Relaxed structures from a DFT study of the etch step *MoO2Cl + *Cl → MoO2Cl2(g) (the Mo is an adatom, and takes Cl from the terrace) on Mo(110) with 3.6 Cl per nm² on its terrace

They can include metastable forms and reference structures, such as a clean host or a free molecule. Learned potentials proposed many of the starting structures, and made any amorphous part.

A slab (Cl5Mo65O2), relaxed in r2SCAN+rVV10 with the first 32 atoms held:
72
Lattice="10.8912 0 0 -3.6304 10.2683 0 0 0 22.5" pbc="T T F"
Mo 0.908 1.284 6
Mo 3.63 1.284 6
Mo 6.353 1.284 6
Mo 9.076 1.284 6
Mo 0 3.851 6
Mo 2.723 3.851 6
Mo 5.446 3.851 6
Mo 8.168 3.851 6
Mo -0.908 6.418 6
Mo 1.815 6.418 6
Mo 4.538 6.418 6
Mo 7.261 6.418 6
Mo -1.815 8.985 6
Mo 0.908 8.985 6
Mo 3.63 8.985 6
Mo 6.353 8.985 6
Mo 0 0 8.223
Mo 2.723 0 8.223
Mo 5.446 0 8.223
Mo 8.168 0 8.223
Mo -0.908 2.567 8.223
Mo 1.815 2.567 8.223
Mo 4.538 2.567 8.223
Mo 7.261 2.567 8.223
Mo -1.815 5.134 8.223
Mo 0.908 5.134 8.223
Mo 3.63 5.134 8.223
Mo 6.353 5.134 8.223
Mo -2.723 7.701 8.223
Mo 0 7.701 8.223
Mo 2.723 7.701 8.223
Mo 5.446 7.701 8.223
Mo 0.928 1.263 10.419
Mo 6.337 1.279 10.437
Mo -0.011 3.825 10.447
Mo 5.445 3.846 10.399
Mo -0.922 6.429 10.441
Mo 7.264 6.425 10.441
Mo -1.809 9 10.42
Mo 3.62 1.287 10.467
Mo 9.079 1.278 10.472
Mo 2.722 3.839 10.486
Mo 8.172 3.851 10.476
Mo 1.808 6.421 10.455
Mo 4.537 6.403 10.464
Mo 0.897 9.002 10.464
Mo 3.669 8.979 10.451
Mo 6.362 8.981 10.465
Mo -0.785 2.501 12.544
Mo 6.35 5.141 12.535
Mo 8.155 7.652 12.516
Mo 8.086 0.029 12.553
Mo 2.657 0.092 12.584
Mo 4.656 2.554 12.578
Mo 0.832 5.184 12.572
Mo 2.656 7.731 12.594
Mo -3.572 10.224 12.65
Mo 1.878 10.23 12.638
Mo 7.277 2.583 12.652
Mo 1.8 2.688 12.725
Mo 3.786 5.066 12.722
Mo -0.025 7.708 12.699
Mo 9.072 5.111 12.751
Mo 5.379 7.624 12.828
O 2.203 4.393 13.975
O 3.772 6.691 14.055
Cl 4.127 0.95 14.513
Cl 7.497 6.268 14.537
Mo 1.668 6.48 14.461
Cl 5.732 9.531 14.548
Cl 8.851 3.218 14.55
Cl -0.092 7.761 15.324

A slab (Cl5Mo65O2), relaxed in r2SCAN+rVV10 with the first 32 atoms held:
72
Lattice="10.8912 0 0 -3.6304 10.2683 0 0 0 22.5" pbc="T T F"
Mo 0.908 1.284 6
Mo 3.63 1.284 6
Mo 6.353 1.284 6
Mo 9.076 1.284 6
Mo 0 3.851 6
Mo 2.723 3.851 6
Mo 5.446 3.851 6
Mo 8.168 3.851 6
Mo -0.908 6.418 6
Mo 1.815 6.418 6
Mo 4.538 6.418 6
Mo 7.261 6.418 6
Mo -1.815 8.985 6
Mo 0.908 8.985 6
Mo 3.63 8.985 6
Mo 6.353 8.985 6
Mo 0 0 8.223
Mo 2.723 0 8.223
Mo 5.446 0 8.223
Mo 8.168 0 8.223
Mo -0.908 2.567 8.223
Mo 1.815 2.567 8.223
Mo 4.538 2.567 8.223
Mo 7.261 2.567 8.223
Mo -1.815 5.134 8.223
Mo 0.908 5.134 8.223
Mo 3.63 5.134 8.223
Mo 6.353 5.134 8.223
Mo -2.723 7.701 8.223
Mo 0 7.701 8.223
Mo 2.723 7.701 8.223
Mo 5.446 7.701 8.223
Mo 0 3.819 10.427
Mo 5.451 3.828 10.431
Mo -0.914 6.438 10.423
Mo 0.891 8.992 10.424
Mo 3.666 8.998 10.44
Mo 6.36 8.974 10.434
Mo 0.917 1.27 10.451
Mo 3.607 1.281 10.463
Mo 6.35 1.274 10.454
Mo 9.056 1.288 10.486
Mo 2.719 3.861 10.456
Mo 8.166 3.861 10.461
Mo 1.812 6.424 10.454
Mo 4.556 6.418 10.493
Mo 7.261 6.435 10.469
Mo -1.804 8.996 10.457
Mo 4.583 2.591 12.536
Mo 2.806 0.019 12.601
Mo 5.419 0.028 12.604
Mo 10.86 0.045 12.612
Mo -0.851 2.546 12.564
Mo -1.789 5.103 12.595
Mo 6.346 5.068 12.615
Mo 0.84 5.176 12.564
Mo 8.123 7.617 12.567
Mo 2.638 7.742 12.567
Mo 4.651 10.173 12.608
Mo 1.828 2.65 12.718
Mo 7.231 2.6 12.749
Mo 3.738 5.035 12.722
Mo -0.046 7.716 12.717
Mo 5.348 7.701 12.762
O 2.177 4.451 14.014
O 3.762 6.705 13.996
Cl 6.919 0.736 14.531
Mo 1.668 6.499 14.457
Cl 1.494 0.79 14.574
Cl 8.867 3.496 14.565
Cl 6.798 6.693 14.56
Cl -0.132 7.732 15.317

A slab (Cl5Mo65O2), relaxed in r2SCAN+rVV10 with the first 32 atoms held:
72
Lattice="10.8912 0 0 -3.6304 10.2683 0 0 0 22.5" pbc="T T F"
Mo 0.908 1.284 6
Mo 3.63 1.284 6
Mo 6.353 1.284 6
Mo 9.076 1.284 6
Mo 0 3.851 6
Mo 2.723 3.851 6
Mo 5.446 3.851 6
Mo 8.168 3.851 6
Mo -0.908 6.418 6
Mo 1.815 6.418 6
Mo 4.538 6.418 6
Mo 7.261 6.418 6
Mo -1.815 8.985 6
Mo 0.908 8.985 6
Mo 3.63 8.985 6
Mo 6.353 8.985 6
Mo 0 0 8.223
Mo 2.723 0 8.223
Mo 5.446 0 8.223
Mo 8.168 0 8.223
Mo -0.908 2.567 8.223
Mo 1.815 2.567 8.223
Mo 4.538 2.567 8.223
Mo 7.261 2.567 8.223
Mo -1.815 5.134 8.223
Mo 0.908 5.134 8.223
Mo 3.63 5.134 8.223
Mo 6.353 5.134 8.223
Mo -2.723 7.701 8.223
Mo 0 7.701 8.223
Mo 2.723 7.701 8.223
Mo 5.446 7.701 8.223
Mo 0.919 1.269 10.442
Mo 0 3.814 10.434
Mo 5.464 3.838 10.415
Mo -0.918 6.436 10.425
Mo 1.812 6.42 10.45
Mo -1.802 8.976 10.425
Mo 0.886 8.989 10.424
Mo 3.665 8.998 10.435
Mo 6.371 8.979 10.443
Mo 3.612 1.276 10.46
Mo 6.347 1.281 10.465
Mo 9.056 1.298 10.494
Mo 2.725 3.836 10.487
Mo 8.169 3.858 10.464
Mo 4.553 6.42 10.487
Mo 7.262 6.438 10.46
Mo 10.882 0.006 12.575
Mo 2.767 0.069 12.573
Mo -0.784 2.508 12.605
Mo 4.574 2.558 12.587
Mo -1.786 5.105 12.599
Mo 6.374 5.102 12.588
Mo 0.842 5.199 12.563
Mo 8.119 7.634 12.575
Mo 2.641 7.743 12.563
Mo 4.635 10.172 12.605
Mo 1.853 10.252 12.599
Mo 7.191 2.616 12.736
Mo 3.77 5.036 12.701
Mo -0.052 7.739 12.7
Mo 1.774 2.65 12.772
Mo 5.353 7.713 12.773
O 2.187 4.488 13.991
O 3.76 6.711 13.99
Cl 6.931 0.751 14.543
Cl 8.863 3.487 14.542
Mo 1.672 6.521 14.453
Cl 3.2 1.632 14.58
Cl 6.787 6.708 14.581
Cl -0.111 7.778 15.306

A slab (Cl3Mo64), relaxed in r2SCAN+rVV10 with the first 32 atoms held:
67
Lattice="10.8912 0 0 -3.6304 10.2683 0 0 0 22.5" pbc="T T F"
Mo 0.908 1.284 6
Mo 3.63 1.284 6
Mo 6.353 1.284 6
Mo 9.076 1.284 6
Mo 0 3.851 6
Mo 2.723 3.851 6
Mo 5.446 3.851 6
Mo 8.168 3.851 6
Mo -0.908 6.418 6
Mo 1.815 6.418 6
Mo 4.538 6.418 6
Mo 7.261 6.418 6
Mo -1.815 8.985 6
Mo 0.908 8.985 6
Mo 3.63 8.985 6
Mo 6.353 8.985 6
Mo 0 0 8.223
Mo 2.723 0 8.223
Mo 5.446 0 8.223
Mo 8.168 0 8.223
Mo -0.908 2.567 8.223
Mo 1.815 2.567 8.223
Mo 4.538 2.567 8.223
Mo 7.261 2.567 8.223
Mo -1.815 5.134 8.223
Mo 0.908 5.134 8.223
Mo 3.63 5.134 8.223
Mo 6.353 5.134 8.223
Mo -2.723 7.701 8.223
Mo 0 7.701 8.223
Mo 2.723 7.701 8.223
Mo 5.446 7.701 8.223
Mo 0.018 3.856 10.43
Mo 5.446 3.85 10.419
Mo 1.82 6.422 10.441
Mo -1.815 8.984 10.421
Mo 3.629 8.967 10.419
Mo 0.905 1.283 10.461
Mo 3.635 1.285 10.464
Mo 6.353 1.283 10.475
Mo 9.069 1.281 10.456
Mo 8.171 3.844 10.467
Mo 2.73 3.851 10.458
Mo -0.908 6.422 10.46
Mo 4.55 6.413 10.465
Mo 7.257 6.419 10.462
Mo 0.901 8.992 10.466
Mo 6.353 8.978 10.469
Mo 2.694 0.024 12.622
Mo -0.894 2.542 12.635
Mo 1.735 2.603 12.591
Mo 4.508 2.579 12.617
Mo 7.197 2.653 12.609
Mo -1.75 5.11 12.569
Mo 0.913 5.133 12.592
Mo 3.621 5.105 12.57
Mo 6.398 5.106 12.616
Mo -2.692 7.674 12.619
Mo -0.012 7.679 12.573
Mo 2.723 7.696 12.578
Mo 5.364 7.778 12.627
Mo -3.533 10.242 12.572
Mo 1.882 10.199 12.599
Mo 4.556 10.246 12.628
Cl 4.211 0.872 14.515
Cl 8.498 1.675 14.515
Cl 6.68 6.823 14.52

A slab (Cl5Mo65O2), relaxed in r2SCAN+rVV10 with the first 32 atoms held:
72
Lattice="10.8912 0 0 -3.6304 10.2683 0 0 0 22.5" pbc="T T F"
Mo 0.908 1.284 6
Mo 3.63 1.284 6
Mo 6.353 1.284 6
Mo 9.076 1.284 6
Mo 0 3.851 6
Mo 2.723 3.851 6
Mo 5.446 3.851 6
Mo 8.168 3.851 6
Mo -0.908 6.418 6
Mo 1.815 6.418 6
Mo 4.538 6.418 6
Mo 7.261 6.418 6
Mo -1.815 8.985 6
Mo 0.908 8.985 6
Mo 3.63 8.985 6
Mo 6.353 8.985 6
Mo 0 0 8.223
Mo 2.723 0 8.223
Mo 5.446 0 8.223
Mo 8.168 0 8.223
Mo -0.908 2.567 8.223
Mo 1.815 2.567 8.223
Mo 4.538 2.567 8.223
Mo 7.261 2.567 8.223
Mo -1.815 5.134 8.223
Mo 0.908 5.134 8.223
Mo 3.63 5.134 8.223
Mo 6.353 5.134 8.223
Mo -2.723 7.701 8.223
Mo 0 7.701 8.223
Mo 2.723 7.701 8.223
Mo 5.446 7.701 8.223
Mo 3.582 1.231 10.392
Mo 6.373 1.29 10.408
Mo 5.468 3.895 10.411
Mo -0.929 6.411 10.448
Mo 4.557 6.428 10.437
Mo -1.818 8.971 10.444
Mo 3.602 8.987 10.43
Mo 0.885 1.273 10.474
Mo 9.06 1.303 10.472
Mo 0.023 3.849 10.472
Mo 2.726 3.84 10.454
Mo 8.165 3.867 10.488
Mo 1.809 6.409 10.467
Mo 7.287 6.425 10.469
Mo 0.896 8.978 10.465
Mo 6.346 8.993 10.471
Mo 4.586 2.48 12.426
Mo 5.384 7.743 12.534
Mo 2.674 0.063 12.607
Mo 8.131 0.051 12.612
Mo 9.907 2.585 12.634
Mo -1.736 5.063 12.629
Mo 0.871 5.16 12.64
Mo 0.011 7.69 12.604
Mo 2.77 7.71 12.606
Mo 8.132 7.713 12.611
Mo -3.582 10.198 12.603
Mo 1.838 10.239 12.599
Mo 7.196 2.546 12.733
Mo 1.815 2.573 12.716
Mo 3.622 5.246 12.691
Mo 6.286 5.155 12.737
O 2.229 4.264 13.972
O 4.907 5.121 14.302
Cl 9.645 0.87 14.527
Mo 4.086 3.325 14.488
Cl 7.938 6.064 14.544
Cl 1.426 8.619 14.542
Cl 2.478 1.382 14.967
Cl 6.376 2.599 15.195

A slab (Cl5Mo65O2), relaxed in r2SCAN+rVV10 with the first 32 atoms held:
72
Lattice="10.8912 0 0 -3.6304 10.2683 0 0 0 22.5" pbc="T T F"
Mo 0.908 1.284 6
Mo 3.63 1.284 6
Mo 6.353 1.284 6
Mo 9.076 1.284 6
Mo 0 3.851 6
Mo 2.723 3.851 6
Mo 5.446 3.851 6
Mo 8.168 3.851 6
Mo -0.908 6.418 6
Mo 1.815 6.418 6
Mo 4.538 6.418 6
Mo 7.261 6.418 6
Mo -1.815 8.985 6
Mo 0.908 8.985 6
Mo 3.63 8.985 6
Mo 6.353 8.985 6
Mo 0 0 8.223
Mo 2.723 0 8.223
Mo 5.446 0 8.223
Mo 8.168 0 8.223
Mo -0.908 2.567 8.223
Mo 1.815 2.567 8.223
Mo 4.538 2.567 8.223
Mo 7.261 2.567 8.223
Mo -1.815 5.134 8.223
Mo 0.908 5.134 8.223
Mo 3.63 5.134 8.223
Mo 6.353 5.134 8.223
Mo -2.723 7.701 8.223
Mo 0 7.701 8.223
Mo 2.723 7.701 8.223
Mo 5.446 7.701 8.223
Mo 3.574 1.233 10.384
Mo 6.38 1.268 10.429
Mo 5.474 3.899 10.421
Mo 4.56 6.44 10.441
Mo 0.913 8.98 10.437
Mo 3.62 8.981 10.449
Mo 0.889 1.276 10.47
Mo 9.061 1.313 10.473
Mo 0.015 3.85 10.477
Mo 2.715 3.844 10.454
Mo 8.165 3.843 10.455
Mo -0.911 6.413 10.459
Mo 1.805 6.408 10.458
Mo 7.289 6.42 10.457
Mo -1.811 8.951 10.462
Mo 6.339 9.008 10.493
Mo 4.585 2.456 12.425
Mo 2.733 0.041 12.607
Mo 9.926 2.611 12.615
Mo -1.787 5.094 12.609
Mo 0.921 5.134 12.648
Mo 0.052 7.651 12.625
Mo 5.523 7.668 12.566
Mo 8.103 7.735 12.624
Mo 2.672 7.763 12.616
Mo -3.536 10.235 12.589
Mo 1.802 10.257 12.564
Mo 8.093 0.066 12.705
Mo 7.202 2.533 12.738
Mo 1.83 2.575 12.735
Mo 6.293 5.123 12.683
Mo 3.598 5.219 12.66
O 2.251 4.256 14.002
O 4.961 5.211 14.252
Cl 9.74 0.955 14.519
Mo 4.151 3.395 14.467
Cl -1.45 6.787 14.523
Cl 4.167 8.463 14.511
Cl 2.515 1.423 14.949
Cl 6.435 2.714 15.196

A slab (Cl5Mo65O2), relaxed in r2SCAN+rVV10 with the first 32 atoms held:
72
Lattice="10.8912 0 0 -3.6304 10.2683 0 0 0 22.5" pbc="T T F"
Mo 0.908 1.284 6
Mo 3.63 1.284 6
Mo 6.353 1.284 6
Mo 9.076 1.284 6
Mo 0 3.851 6
Mo 2.723 3.851 6
Mo 5.446 3.851 6
Mo 8.168 3.851 6
Mo -0.908 6.418 6
Mo 1.815 6.418 6
Mo 4.538 6.418 6
Mo 7.261 6.418 6
Mo -1.815 8.985 6
Mo 0.908 8.985 6
Mo 3.63 8.985 6
Mo 6.353 8.985 6
Mo 0 0 8.223
Mo 2.723 0 8.223
Mo 5.446 0 8.223
Mo 8.168 0 8.223
Mo -0.908 2.567 8.223
Mo 1.815 2.567 8.223
Mo 4.538 2.567 8.223
Mo 7.261 2.567 8.223
Mo -1.815 5.134 8.223
Mo 0.908 5.134 8.223
Mo 3.63 5.134 8.223
Mo 6.353 5.134 8.223
Mo -2.723 7.701 8.223
Mo 0 7.701 8.223
Mo 2.723 7.701 8.223
Mo 5.446 7.701 8.223
Mo 9.084 1.287 10.448
Mo 2.72 3.867 10.448
Mo 8.166 3.857 10.433
Mo 1.809 6.401 10.423
Mo 7.29 6.459 10.421
Mo 0.936 8.966 10.428
Mo 6.341 8.997 10.411
Mo 0.899 1.298 10.477
Mo 3.625 1.262 10.454
Mo 6.337 1.258 10.481
Mo 5.444 3.83 10.458
Mo -0.016 3.857 10.461
Mo -0.899 6.425 10.454
Mo 4.534 6.425 10.467
Mo -1.806 8.997 10.477
Mo 3.632 8.973 10.468
Mo 6.378 5.211 12.539
Mo 8.11 7.772 12.533
Mo 10.859 0.023 12.638
Mo 1.734 2.565 12.626
Mo 4.51 2.594 12.627
Mo 9.913 2.594 12.623
Mo 0.941 5.084 12.559
Mo 0.033 7.676 12.618
Mo 2.706 7.677 12.592
Mo 4.687 10.148 12.577
Mo -0.785 10.222 12.587
Mo 5.402 0.058 12.749
Mo 7.295 2.514 12.663
Mo -1.783 5.112 12.686
Mo 3.548 5.107 12.704
Mo 5.478 7.632 12.706
O 5.829 1.767 14.004
O 3.905 3.842 14.259
Mo 5.884 3.836 14.445
Cl 1.516 0.844 14.515
Cl -1.499 6.936 14.503
Cl 3.238 9.242 14.523
Cl 8.523 3.402 14.81
Cl 5.906 6.307 14.973
